Relaxed structures: Cmcm Sr3Sn2O7(100) on I4mm BaSrTi2O6(110) [perovskite (100)]

1 cell of Sr3Sn2O7(100) on 1 of BaSrTi2O6(110), with [010] along [1-11]; the film is strained by −2.0% and −3.5% in the plane and +2.5% along its normal. The learned potential PET-MAD placed the film on the substrate, for up to three pairs of terminations. DFT then relaxed up to 6 Å on each side of the interface, with the rest of the substrate held and the rest of the film rigid, and the same atoms of each slab alone.

The strained slab of Cmcm Sr3Sn2O7(100) alone (28 O, 8 Sn and 12 Sr atoms), relaxed in r2SCAN+rVV10:
48
Lattice="5.5915 0 0 -0.0288 5.5914 0 0 0 32" pbc="T T F"
O 2.539 0.125 6.622
O 0.137 2.938 6.619
Sr 2.672 2.736 6.755
Sr -0.007 5.529 6.754
O 4.458 1.151 8.514
O 3.805 3.949 8.535
Sn 2.757 0.069 8.673
Sn 5.515 2.864 8.672
O 1.633 1.765 8.878
O 1.026 4.563 8.897
O 3.049 0.079 10.738
O 5.217 2.836 10.738
Sr 5.556 0.173 10.757
Sr 2.711 2.967 10.756
O 1.343 1.515 12.506
O 1.317 4.311 12.478
Sn 2.745 0.113 12.8
Sn 5.521 2.906 12.8
O 4.112 4.299 13.046
O 4.139 1.504 13.085
Sr 5.556 0.103 14.706
Sr 2.71 2.91 14.706
O 2.471 0.096 14.871
O 0.203 2.924 14.871
O 5.264 0.1 17.131
O 3 2.919 17.131
Sr 2.761 0.106 17.297
Sr 5.504 2.912 17.296
O 1.338 1.509 18.921
O 1.321 4.305 18.95
Sn 5.541 0.113 19.202
Sn 2.724 2.906 19.202
O 4.133 1.51 19.496
O 4.118 4.306 19.524
Sr 2.76 0.172 21.245
Sr 5.508 2.966 21.244
O 0.256 0.074 21.265
O 2.42 2.84 21.264
O 4.427 1.765 23.119
O 3.822 4.562 23.105
Sn 5.551 0.069 23.329
Sn 2.719 2.863 23.33
O 1.659 1.152 23.488
O 1.01 3.952 23.475
Sr 5.47 2.728 25.248
Sr 2.784 5.525 25.247
O 5.334 0.128 25.38
O 2.935 2.933 25.381

The interface (5 Ba, 58 O, 8 Sn, 17 Sr and 10 Ti atoms), relaxed in r2SCAN+rVV10:
98
Lattice="5.5915 0 0 -0.0288 5.5914 0 0 0 53.76" pbc="T T F"
O 4.052 1.434 7.435
O 1.283 1.476 7.442
O 1.266 4.208 7.43
O 4.03 4.243 7.447
Ti 2.86 0.03 7.548
Ti 0.057 2.826 7.545
Ba 5.584 0.033 9.349
Sr 2.8 2.828 9.269
O 2.732 0.042 9.406
O 5.501 2.837 9.405
Ti 2.846 0.019 11.399
O 1.295 1.448 11.39
O 4.104 1.436 11.372
Ti 0.034 2.813 11.399
O 1.292 4.233 11.387
O 4.089 4.255 11.378
O 2.739 0.049 13.344
Sr 5.584 0.007 13.344
Ba 2.758 2.819 13.344
O 5.528 2.852 13.344
O 1.331 1.457 15.316
O 4.134 1.45 15.321
Ti -0.013 2.795 15.316
O 1.324 4.246 15.311
O 4.112 4.253 15.316
Ti 2.768 5.59 15.316
Ba 5.568 0.024 17.288
O 2.747 0.056 17.288
Sr 2.774 2.803 17.288
O 5.521 2.845 17.288
O 1.331 1.457 19.259
O 4.134 1.45 19.254
Ti -0.013 2.795 19.259
O 1.324 4.246 19.265
O 4.112 4.253 19.259
Ti 2.768 5.59 19.259
O 2.746 0.047 21.223
Sr 5.578 0.012 21.198
Ba 2.756 2.821 21.206
O 5.526 2.853 21.223
Ti 2.779 0.007 23.225
O 1.333 1.448 23.185
O 4.139 1.445 23.205
Ti 5.568 2.799 23.224
O 1.333 4.237 23.192
O 4.113 4.244 23.21
Sr 2.756 2.817 24.984
Ba 5.551 0.024 25.073
O 2.731 0.066 25.172
O 5.556 2.836 25.173
O 2.883 2.933 27.52
O 5.339 0.131 27.611
Sr 5.478 2.788 27.691
Sr 2.747 5.58 27.69
O 1.616 1.214 29.467
O 1.034 4.014 29.484
Sn 2.704 2.892 29.623
Sn 5.538 0.1 29.651
O 4.381 1.767 29.834
O 3.84 4.552 29.849
O 0.241 0.11 31.7
Sr 2.749 0.191 31.704
O 2.408 2.867 31.696
Sr 5.49 2.986 31.706
O 4.098 4.337 33.435
O 4.124 1.541 33.463
Sn 5.526 0.139 33.757
Sn 2.71 2.931 33.757
O 1.328 1.529 34.042
O 1.302 4.324 34.003
Sr 2.745 0.129 35.663
Sr 5.491 2.935 35.663
O 5.252 0.121 35.828
O 2.984 2.949 35.829
O 2.454 0.126 38.088
O 0.19 2.945 38.088
Sr 5.543 0.132 38.254
Sr 2.693 2.938 38.253
O 4.119 1.535 39.878
O 4.103 4.33 39.907
Sn 2.731 0.139 40.159
Sn 5.505 2.932 40.159
O 1.323 1.536 40.453
O 1.307 4.332 40.481
O 3.037 0.1 42.222
Sr 5.541 0.198 42.203
O 5.201 2.865 42.221
Sr 2.697 2.992 42.201
O 1.617 1.791 44.076
O 1.012 4.588 44.062
Sn 2.741 0.094 44.287
Sn 5.5 2.889 44.287
O 4.44 1.178 44.445
O 3.792 3.977 44.432
Sr 2.659 2.753 46.205
Sr -0.026 5.55 46.204
O 2.523 0.154 46.337
O 0.124 2.959 46.338
